Relaxed structures from a DFT study of SiHMe3 adsorbed on Ge(100)-(2×1), with one Cl on each dimer atom

They can include metastable forms and reference structures, such as a clean host or a free molecule. Learned potentials proposed many of the starting structures, and made any amorphous part.

A slab (C3Cl8Ge56H26Si), relaxed in r2SCAN+rVV10 with the first 32 atoms held:
94
Lattice="11.3135 0 0 0 11.3135 0 0 0 32" pbc="T T F"
H 3.676 0.848 5.005
H 9.331 0.846 5
H 4.809 1.98 5.005
H 10.467 1.982 5
H 0.846 3.675 5
H 6.505 3.676 5.005
H 1.982 4.811 5
H 7.637 4.809 5.005
H 3.675 6.503 5
H 9.333 6.505 5.005
H 4.811 7.639 5
H 10.465 7.637 5.005
H 0.848 9.333 5.005
H 6.503 9.331 5
H 1.98 10.465 5.005
H 7.639 10.467 5
Ge 2.828 0 5.937
Ge 8.485 0 5.937
Ge 0 2.828 5.937
Ge 5.657 2.828 5.937
Ge 2.828 5.657 5.937
Ge 8.485 5.657 5.937
Ge 0 8.485 5.937
Ge 5.657 8.485 5.937
Ge 1.414 1.414 7.351
Ge 7.071 1.414 7.351
Ge 4.243 4.243 7.351
Ge 9.899 4.243 7.351
Ge 1.414 7.071 7.351
Ge 7.071 7.071 7.351
Ge 4.243 9.899 7.351
Ge 9.899 9.899 7.351
Ge 11.294 0.019 8.756
Ge 2.81 2.847 8.758
Ge 8.505 2.809 8.756
Ge 0.018 5.638 8.758
Ge 5.638 5.676 8.757
Ge 2.848 8.465 8.756
Ge 8.465 8.505 8.758
Ge 5.677 11.293 8.758
Ge 4.244 1.413 10.095
Ge 7.071 4.242 10.091
Ge 9.898 7.072 10.095
Ge 1.414 9.899 10.091
Ge 9.899 1.413 10.241
Ge 1.414 4.242 10.242
Ge 4.244 7.072 10.241
Ge 7.071 9.899 10.245
Ge 5.661 2.828 11.466
Ge 8.481 5.657 11.467
Ge 0 8.489 11.467
Ge 2.829 11.309 11.466
Ge 8.486 0.001 11.699
Ge 0 2.826 11.693
Ge 2.83 5.657 11.694
Ge 5.656 8.484 11.699
Ge 1.477 1.348 13.004
Ge 7.011 1.478 13.012
Ge 4.309 4.18 13.004
Ge 9.833 4.302 13.003
Ge 7.131 7.006 13.014
Ge 1.355 7.137 13.003
Ge 9.964 9.839 13.014
Ge 4.178 9.959 13.012
Ge 3.351 2.305 14.25
Ge 10.79 6.18 14.243
Ge 5.134 0.522 14.26
Ge 7.965 3.353 14.268
Ge 6.176 5.133 14.27
Ge 9.008 7.962 14.26
Ge 2.304 9.005 14.269
Ge 0.524 10.795 14.27
Cl 0.015 0.027 16.286
Cl 5.649 0.007 16.283
Cl 2.824 2.83 16.265
Cl 8.509 2.84 16.286
Cl 5.63 5.642 16.286
Cl 11.311 5.661 16.266
Cl 2.817 8.462 16.286
Cl 8.506 8.464 16.29
H 2.45 5.488 17.949
H 0.166 3.245 17.97
H 1.236 2.182 18.885
H 3.504 4.413 18.869
C 0.504 2.987 18.977
C 2.711 5.158 18.958
H 10.87 6.159 19.112
H 10.957 2.592 19.523
H 3.123 6.018 19.491
Si 1.223 4.471 19.866
C 11.233 5.797 20.077
H 10.373 5.418 20.632
H 0.316 6.655 20.624
H 1.668 4.03 21.22

A slab (C3Cl8Ge56H26Si), relaxed in r2SCAN+rVV10 with the first 32 atoms held:
94
Lattice="11.3135 0 0 0 11.3135 0 0 0 32" pbc="T T F"
H 3.676 0.848 5.005
H 9.331 0.846 5
H 4.809 1.98 5.005
H 10.467 1.982 5
H 0.846 3.675 5
H 6.505 3.676 5.005
H 1.982 4.811 5
H 7.637 4.809 5.005
H 3.675 6.503 5
H 9.333 6.505 5.005
H 4.811 7.639 5
H 10.465 7.637 5.005
H 0.848 9.333 5.005
H 6.503 9.331 5
H 1.98 10.465 5.005
H 7.639 10.467 5
Ge 2.828 0 5.937
Ge 8.485 0 5.937
Ge 0 2.828 5.937
Ge 5.657 2.828 5.937
Ge 2.828 5.657 5.937
Ge 8.485 5.657 5.937
Ge 0 8.485 5.937
Ge 5.657 8.485 5.937
Ge 1.414 1.414 7.351
Ge 7.071 1.414 7.351
Ge 4.243 4.243 7.351
Ge 9.899 4.243 7.351
Ge 1.414 7.071 7.351
Ge 7.071 7.071 7.351
Ge 4.243 9.899 7.351
Ge 9.899 9.899 7.351
Ge 11.294 0.019 8.756
Ge 2.809 2.847 8.756
Ge 8.504 2.809 8.758
Ge 0.019 5.638 8.758
Ge 5.638 5.676 8.757
Ge 2.848 8.466 8.758
Ge 8.465 8.505 8.757
Ge 5.676 11.294 8.758
Ge 4.242 1.414 10.093
Ge 7.069 4.243 10.093
Ge 9.899 7.072 10.093
Ge 1.414 9.901 10.092
Ge 9.899 1.412 10.242
Ge 1.415 4.242 10.241
Ge 4.244 7.071 10.242
Ge 7.071 9.898 10.243
Ge 2.829 0 11.468
Ge 5.654 2.83 11.468
Ge 8.483 5.658 11.465
Ge 11.312 8.49 11.466
Ge 0.002 2.825 11.693
Ge 2.831 5.656 11.695
Ge 5.657 8.485 11.699
Ge 8.485 11.311 11.697
Ge 1.477 1.349 13.009
Ge 7.005 1.475 13.005
Ge 4.305 4.18 13.015
Ge 9.835 4.301 12.998
Ge 7.134 7.007 13.013
Ge 1.354 7.137 12.999
Ge 9.962 9.836 13.015
Ge 4.178 9.962 13.011
Ge 10.796 6.175 14.241
Ge 5.133 0.523 14.264
Ge 3.347 2.306 14.267
Ge 7.964 3.347 14.252
Ge 6.183 5.131 14.266
Ge 9.012 7.956 14.264
Ge 2.304 9.006 14.264
Ge 0.522 10.792 14.267
Cl 0.012 0.021 16.283
Cl 5.662 -0.001 16.282
Cl 2.817 2.824 16.287
Cl 8.5 2.826 16.268
Cl 0.03 5.647 16.256
Cl 5.686 5.637 16.296
Cl 8.515 8.449 16.298
Cl 2.824 8.474 16.282
H 11.23 3.005 17.785
H 9.13 5.361 18.269
H 10.231 1.928 18.762
C 11.025 2.678 18.807
H 0.876 5.763 19.024
H 0.611 2.185 19.184
H 8.149 4.245 19.219
C 8.983 4.948 19.27
Si 10.539 4.12 19.9
H 8.686 5.768 19.928
C 0.631 5.35 20.005
H 1.534 4.882 20.402
H 0.376 6.187 20.66
H 10.27 3.595 21.27

A slab (C3Cl8Ge56H26Si), relaxed in r2SCAN+rVV10 with the first 32 atoms held:
94
Lattice="11.3135 0 0 0 11.3135 0 0 0 32" pbc="T T F"
H 3.676 0.848 5.005
H 9.331 0.846 5
H 4.809 1.98 5.005
H 10.467 1.982 5
H 0.846 3.675 5
H 6.505 3.676 5.005
H 1.982 4.811 5
H 7.637 4.809 5.005
H 3.675 6.503 5
H 9.333 6.505 5.005
H 4.811 7.639 5
H 10.465 7.637 5.005
H 0.848 9.333 5.005
H 6.503 9.331 5
H 1.98 10.465 5.005
H 7.639 10.467 5
Ge 2.828 0 5.937
Ge 8.485 0 5.937
Ge 0 2.828 5.937
Ge 5.657 2.828 5.937
Ge 2.828 5.657 5.937
Ge 8.485 5.657 5.937
Ge 0 8.485 5.937
Ge 5.657 8.485 5.937
Ge 1.414 1.414 7.351
Ge 7.071 1.414 7.351
Ge 4.243 4.243 7.351
Ge 9.899 4.243 7.351
Ge 1.414 7.071 7.351
Ge 7.071 7.071 7.351
Ge 4.243 9.899 7.351
Ge 9.899 9.899 7.351
Ge 11.293 0.019 8.758
Ge 2.809 2.848 8.758
Ge 8.504 2.809 8.756
Ge 0.019 5.638 8.756
Ge 5.637 5.677 8.759
Ge 2.848 8.466 8.757
Ge 8.466 8.505 8.759
Ge 5.676 11.294 8.757
Ge 4.244 1.414 10.093
Ge 7.072 4.242 10.092
Ge 9.899 7.07 10.094
Ge 1.414 9.898 10.094
Ge 9.896 1.414 10.242
Ge 1.413 4.244 10.242
Ge 4.242 7.074 10.243
Ge 7.069 9.899 10.243
Ge 2.829 -0.001 11.466
Ge 5.661 2.826 11.466
Ge 8.484 5.658 11.468
Ge 0.001 8.482 11.468
Ge 8.481 0.001 11.697
Ge 11.309 2.831 11.693
Ge 2.826 5.66 11.695
Ge 5.655 8.487 11.7
Ge 1.471 1.351 12.999
Ge 7.006 1.477 13.017
Ge 4.308 4.183 12.999
Ge 9.834 4.306 13.01
Ge 7.132 7.007 13.011
Ge 1.351 7.134 13.017
Ge 9.959 9.834 13.003
Ge 4.176 9.964 13.015
Ge 3.344 2.313 14.243
Ge 5.125 0.529 14.268
Ge 7.963 3.351 14.269
Ge 6.176 5.133 14.264
Ge 10.789 6.177 14.267
Ge 9.007 7.963 14.263
Ge 2.3 9.013 14.268
Ge 0.515 10.793 14.251
Cl 5.617 0.032 16.302
Cl 11.296 0.018 16.263
Cl 8.504 2.84 16.286
Cl 2.814 2.872 16.254
Cl 11.305 5.647 16.288
Cl 5.643 5.657 16.281
Cl 2.803 8.521 16.3
Cl 8.481 8.494 16.28
H 0.238 2.7 17.834
H 2.598 0.557 18.156
H 10.486 1.663 18.785
C 11.248 2.444 18.852
H 3.043 3.565 19.078
H 1.501 10.844 19.077
C 2.205 0.361 19.157
H 10.777 3.326 19.291
H 3.038 0.032 19.783
Si 1.395 1.884 19.885
C 2.64 3.271 20.05
H 2.187 4.155 20.504
H 3.482 2.971 20.677
H 0.892 1.541 21.247

A slab (C3Cl8Ge56H26Si), relaxed in r2SCAN+rVV10 with the first 32 atoms held:
94
Lattice="11.3135 0 0 0 11.3135 0 0 0 32" pbc="T T F"
H 3.676 0.848 5.005
H 9.331 0.846 5
H 4.809 1.98 5.005
H 10.467 1.982 5
H 0.846 3.675 5
H 6.505 3.676 5.005
H 1.982 4.811 5
H 7.637 4.809 5.005
H 3.675 6.503 5
H 9.333 6.505 5.005
H 4.811 7.639 5
H 10.465 7.637 5.005
H 0.848 9.333 5.005
H 6.503 9.331 5
H 1.98 10.465 5.005
H 7.639 10.467 5
Ge 2.828 0 5.937
Ge 8.485 0 5.937
Ge 0 2.828 5.937
Ge 5.657 2.828 5.937
Ge 2.828 5.657 5.937
Ge 8.485 5.657 5.937
Ge 0 8.485 5.937
Ge 5.657 8.485 5.937
Ge 1.414 1.414 7.351
Ge 7.071 1.414 7.351
Ge 4.243 4.243 7.351
Ge 9.899 4.243 7.351
Ge 1.414 7.071 7.351
Ge 7.071 7.071 7.351
Ge 4.243 9.899 7.351
Ge 9.899 9.899 7.351
Ge 11.293 0.019 8.758
Ge 2.809 2.848 8.758
Ge 8.505 2.809 8.755
Ge 0.018 5.638 8.757
Ge 5.637 5.677 8.758
Ge 2.848 8.466 8.756
Ge 8.465 8.505 8.758
Ge 5.676 11.294 8.757
Ge 4.243 1.414 10.092
Ge 7.073 4.243 10.091
Ge 9.899 7.072 10.094
Ge 1.414 9.898 10.093
Ge 9.896 1.415 10.242
Ge 1.413 4.244 10.241
Ge 4.242 7.074 10.242
Ge 7.07 9.9 10.243
Ge 5.661 2.827 11.464
Ge 8.484 5.659 11.467
Ge 0.001 8.484 11.469
Ge 2.829 11.312 11.465
Ge 8.482 0.001 11.698
Ge 11.309 2.831 11.693
Ge 2.826 5.661 11.694
Ge 5.655 8.487 11.7
Ge 1.471 1.351 12.998
Ge 7.005 1.478 13.015
Ge 4.308 4.184 12.995
Ge 9.833 4.307 13.009
Ge 7.132 7.008 13.011
Ge 1.351 7.134 13.015
Ge 9.96 9.836 13.008
Ge 4.178 9.964 13.014
Ge 3.343 2.315 14.238
Ge 5.124 0.531 14.266
Ge 7.961 3.352 14.266
Ge 6.175 5.134 14.263
Ge 10.79 6.177 14.267
Ge 9.006 7.964 14.264
Ge 2.303 9.011 14.267
Ge 0.52 10.793 14.257
Cl 2.808 2.879 16.246
Cl 0.007 0.017 16.274
Cl 5.613 0.038 16.302
Cl 8.502 2.84 16.282
Cl 11.307 5.648 16.287
Cl 5.643 5.654 16.281
Cl 2.81 8.511 16.296
Cl 8.482 8.492 16.282
H 0.119 2.759 17.73
H 2.547 0.76 18.27
H 10.397 1.76 18.751
C 11.118 2.581 18.761
H 2.835 3.878 18.914
H 10.595 3.475 19.108
C 2.148 0.64 19.28
H 1.473 11.095 19.269
H 2.983 0.396 19.942
Si 1.27 2.188 19.86
C 2.445 3.644 19.907
H 1.944 4.538 20.285
H 3.299 3.442 20.557
H 0.765 1.949 21.244
